Relaxed structures from a DFT study of F2 adsorbed on Si(100)-(2×1), with one F on each dimer atom

They can include metastable forms and reference structures, such as a clean host or a free molecule. Learned potentials proposed many of the starting structures, and made any amorphous part.

A slab (F10H16Si56), relaxed in r2SCAN+rVV10 with the first 32 atoms held:
82
Lattice="10.8715 0 0 0 10.8715 0 0 0 27" pbc="T T F"
H 0.805 0.805 5.004
H 6.24 0.804 5
H 1.912 1.912 5.004
H 7.35 1.914 5
H 3.523 3.523 5.004
H 8.957 3.522 5
H 4.63 4.63 5.004
H 10.068 4.632 5
H 0.804 6.24 5
H 6.241 6.241 5.004
H 7.348 7.348 5.004
H 1.914 7.35 5
H 3.522 8.957 5
H 8.959 8.959 5.004
H 4.632 10.068 5
H 10.066 10.066 5.004
Si 0 0 5.927
Si 5.436 0 5.927
Si 2.718 2.718 5.927
Si 8.154 2.718 5.927
Si 0 5.436 5.927
Si 5.436 5.436 5.927
Si 2.718 8.154 5.927
Si 8.154 8.154 5.927
Si 4.077 1.359 7.286
Si 9.513 1.359 7.286
Si 1.359 4.077 7.286
Si 6.795 4.077 7.286
Si 4.077 6.795 7.286
Si 9.513 6.795 7.286
Si 1.359 9.513 7.286
Si 6.795 9.513 7.286
Si 8.136 0.021 8.643
Si 5.461 2.697 8.643
Si 10.847 2.739 8.643
Si 8.171 5.415 8.643
Si 2.7 5.455 8.641
Si 0.018 8.137 8.643
Si 5.418 8.171 8.643
Si 2.736 10.853 8.641
Si 1.352 1.357 9.926
Si 4.085 4.079 9.926
Si 6.795 6.791 9.935
Si 9.513 9.517 9.935
Si 6.806 1.364 10.073
Si 9.502 4.072 10.073
Si 1.357 6.793 10.063
Si 4.079 9.515 10.063
Si 2.718 2.718 11.237
Si 10.866 0.008 11.269
Si 5.441 5.428 11.269
Si 8.154 8.154 11.257
Si 5.446 0 11.45
Si 10.861 5.437 11.45
Si 2.718 8.154 11.447
Si 8.154 2.718 11.489
Si 4.024 1.413 12.699
Si 1.412 4.023 12.698
Si 4.132 6.749 12.718
Si 9.452 6.846 12.727
Si 6.856 9.461 12.726
Si 1.303 9.559 12.718
Si 9.578 1.31 12.766
Si 6.729 4.126 12.766
Si 2.241 0.483 13.907
Si 0.558 2.208 13.922
Si 4.878 3.229 13.922
Si 3.195 4.954 13.906
Si 7.644 5.949 13.943
Si 5.933 7.661 13.929
Si 10.374 8.646 13.929
Si 8.663 10.359 13.942
F 2.638 0.099 15.41
F 2.797 5.337 15.41
F 5.537 8.054 15.43
F 10.771 8.254 15.43
F 0.312 2.605 15.459
F 5.123 2.832 15.459
F 8.04 5.598 15.454
F 8.268 10.71 15.453
F 7.449 2.699 15.77
F 8.858 2.736 15.77

A slab (F10H16Si56), relaxed in r2SCAN+rVV10 with the first 32 atoms held:
82
Lattice="10.8715 0 0 0 10.8715 0 0 0 27" pbc="T T F"
H 0.805 0.805 5.004
H 6.24 0.804 5
H 1.912 1.912 5.004
H 7.35 1.914 5
H 3.523 3.523 5.004
H 8.957 3.522 5
H 4.63 4.63 5.004
H 10.068 4.632 5
H 0.804 6.24 5
H 6.241 6.241 5.004
H 7.348 7.348 5.004
H 1.914 7.35 5
H 3.522 8.957 5
H 8.959 8.959 5.004
H 4.632 10.068 5
H 10.066 10.066 5.004
Si 0 0 5.927
Si 5.436 0 5.927
Si 2.718 2.718 5.927
Si 8.154 2.718 5.927
Si 0 5.436 5.927
Si 5.436 5.436 5.927
Si 2.718 8.154 5.927
Si 8.154 8.154 5.927
Si 4.077 1.359 7.286
Si 9.513 1.359 7.286
Si 1.359 4.077 7.286
Si 6.795 4.077 7.286
Si 4.077 6.795 7.286
Si 9.513 6.795 7.286
Si 1.359 9.513 7.286
Si 6.795 9.513 7.286
Si 8.134 0.021 8.643
Si 5.457 2.699 8.643
Si 10.851 2.737 8.643
Si 8.174 5.416 8.643
Si 2.698 5.455 8.642
Si 0.02 8.134 8.642
Si 5.417 8.174 8.642
Si 2.738 10.852 8.642
Si 1.36 1.359 9.93
Si 4.077 4.077 9.93
Si 6.795 6.795 9.93
Si 9.513 9.513 9.93
Si 6.797 1.361 10.07
Si 9.511 4.075 10.07
Si 1.358 6.794 10.067
Si 4.078 9.514 10.067
Si 0.001 -0.001 11.256
Si 2.718 2.718 11.258
Si 5.435 5.437 11.256
Si 8.154 8.154 11.258
Si 5.438 0.002 11.459
Si 8.154 2.718 11.47
Si 10.87 5.434 11.459
Si 2.718 8.154 11.455
Si 9.573 1.299 12.735
Si 4.024 1.416 12.726
Si 1.412 4.02 12.726
Si 6.735 4.137 12.735
Si 4.131 6.741 12.724
Si 9.456 6.848 12.726
Si 6.852 9.46 12.726
Si 1.306 9.566 12.724
Si 2.222 0.498 13.927
Si 0.512 2.21 13.933
Si 4.925 3.226 13.933
Si 3.215 4.938 13.928
Si 7.646 5.948 13.933
Si 5.934 7.657 13.927
Si 10.374 8.65 13.927
Si 8.662 10.36 13.933
F 8.155 2.72 14.971
F 2.611 0.106 15.431
F 0.148 2.594 15.445
F 5.289 2.843 15.445
F 2.825 5.329 15.431
F 8.03 5.584 15.445
F 5.542 8.047 15.431
F 10.765 8.26 15.431
F 8.279 10.725 15.445
F 8.151 2.715 16.389

A slab (F10H16Si56), relaxed in r2SCAN+rVV10 with the first 32 atoms held:
82
Lattice="10.8715 0 0 0 10.8715 0 0 0 27" pbc="T T F"
H 0.805 0.805 5.004
H 6.24 0.804 5
H 1.912 1.912 5.004
H 7.35 1.914 5
H 3.523 3.523 5.004
H 8.957 3.522 5
H 4.63 4.63 5.004
H 10.068 4.632 5
H 0.804 6.24 5
H 6.241 6.241 5.004
H 7.348 7.348 5.004
H 1.914 7.35 5
H 3.522 8.957 5
H 8.959 8.959 5.004
H 4.632 10.068 5
H 10.066 10.066 5.004
Si 0 0 5.927
Si 5.436 0 5.927
Si 2.718 2.718 5.927
Si 8.154 2.718 5.927
Si 0 5.436 5.927
Si 5.436 5.436 5.927
Si 2.718 8.154 5.927
Si 8.154 8.154 5.927
Si 4.077 1.359 7.286
Si 9.513 1.359 7.286
Si 1.359 4.077 7.286
Si 6.795 4.077 7.286
Si 4.077 6.795 7.286
Si 9.513 6.795 7.286
Si 1.359 9.513 7.286
Si 6.795 9.513 7.286
Si 8.136 0.018 8.646
Si 5.459 2.695 8.644
Si 10.866 2.731 8.64
Si 8.159 5.423 8.64
Si 2.695 5.459 8.644
Si 0.019 8.135 8.646
Si 5.422 8.159 8.64
Si 2.731 10.866 8.641
Si 4.077 4.077 9.925
Si 9.513 9.513 9.938
Si 1.376 1.376 9.961
Si 9.514 4.078 10.03
Si 6.778 6.779 9.961
Si 4.076 9.512 10.03
Si 6.796 1.358 10.073
Si 1.359 6.796 10.073
Si 0.006 0.006 11.265
Si 2.748 2.748 11.297
Si 5.406 5.406 11.297
Si 8.148 8.148 11.265
Si 8.181 2.729 11.434
Si 10.846 5.426 11.436
Si 2.728 8.179 11.437
Si 5.425 10.844 11.434
Si 9.564 1.303 12.728
Si 4.013 1.37 12.72
Si 1.371 4.013 12.723
Si 6.785 4.142 12.719
Si 4.141 6.782 12.723
Si 9.462 6.853 12.729
Si 6.85 9.462 12.728
Si 1.302 9.563 12.73
Si 2.204 0.487 13.948
Si 0.487 2.203 13.949
Si 7.667 5.95 13.948
Si 5.951 7.666 13.949
Si 10.358 8.668 13.924
Si 8.662 10.363 13.924
Si 5.568 2.588 13.987
Si 2.582 5.57 13.995
F 6.652 1.506 14.457
F 1.495 6.654 14.453
F 4.98 3.178 15.33
F 3.158 4.992 15.348
F 2.609 0.102 15.448
F 0.101 2.608 15.448
F 8.054 5.544 15.447
F 5.546 8.052 15.449
F 10.642 8.383 15.471
F 8.376 10.651 15.47
